Relaxed crystal structures

NaCuZr2F11 (P-1), relaxed in r2SCAN+U:
{"group": "P-1", "cell": {"a": 5.44, "b": 5.768, "c": 7.669, "alpha": 110.64, "beta": 96.41, "gamma": 106.45}, "sites": [["Na", "1a", 0, 0, 0], ["Cu", "1g", 0, 0.5, 0.5], ["Zr", "2i", 0.4861, 0.2677, 0.7637], ["F", "1f", 0.5, 0, 0.5], ["F", "2i", 0.2004, 0.9286, 0.7205], ["F", "2i", 0.203, 0.3786, 0.6509], ["F", "2i", 0.2521, 0.5088, 0.346], ["F", "2i", 0.2256, 0.8021, 0.1139], ["F", "2i", 0.3598, 0.3305, 0.0277]]}

CuCdF4 (I4/mcm), relaxed in r2SCAN+U:
{"group": "I4/mcm", "cell": {"a": 5.326, "c": 10.295}, "sites": [["Cu", "4d", 0, 0.5, 0], ["Cd", "4a", 0, 0, 0.25], ["F", "16l", 0.1828, 0.6828, 0.1274]]}

Cs2Cu3NiF10 (P-1), relaxed in r2SCAN+U:
{"group": "P-1", "cell": {"a": 6.468, "b": 6.807, "c": 7.183, "alpha": 62.32, "beta": 62.8, "gamma": 69.34}, "sites": [["Cs", "2i", 0.403, 0.3688, 0.3704], ["Cu", "1a", 0, 0, 0], ["Cu", "1c", 0, 0.5, 0], ["Cu", "1d", 0.5, 0, 0], ["Ni", "1b", 0, 0, 0.5], ["F", "2i", 0.0211, 0.6656, 0.6956], ["F", "2i", 0.1119, 0.0348, 0.6956], ["F", "2i", 0.2268, 0.274, 0.9043], ["F", "2i", 0.2987, 0.8111, 1.0177], ["F", "2i", 0.3392, 0.9464, 0.3085]]}

Ba2CuAlF9 (P21), relaxed in r2SCAN+U:
{"group": "P2_1", "cell": {"a": 5.462, "b": 7.324, "c": 9.085, "beta": 91.42}, "sites": [["Ba", "2a", 0.2411, 0, 0.0579], ["Ba", "2a", 0.2451, 0.2257, 0.583], ["Cu", "2a", 0.2516, 0.5201, 0.2338], ["Al", "2a", 0.2622, 0.7064, 0.6705], ["F", "2a", 0.0133, 0.6845, 0.1725], ["F", "2a", 0.0321, 0.8895, 0.6493], ["F", "2a", 0.0221, 0.5416, 0.6737], ["F", "2a", 0.2009, 0.3569, 0.062], ["F", "2a", 0.2547, 0.6944, 0.469], ["F", "2a", 0.2848, 0.7266, 0.8626], ["F", "2a", 0.4965, 0.3856, 0.3497], ["F", "2a", 0.502, 0.0369, 0.3317], ["F", "2a", 0.4935, 0.1831, 0.8302]]}

Cs2Cu3NiF10 (C2/m), relaxed in r2SCAN+U:
{"group": "C2/m", "cell": {"a": 12.688, "b": 6.522, "c": 7.361, "beta": 124.55}, "sites": [["Cs", "4i", 0.6185, 0, 0.3687], ["Ni", "2a", 0, 0, 0], ["Cu", "2c", 0, 0, 0.5], ["Cu", "4e", 0.25, 0.25, 0], ["F", "8j", 0.1233, 0.2212, 0.0548], ["F", "8j", 0.1264, 0.2328, 0.698], ["F", "4i", 0.9308, 0, 0.6726]]}
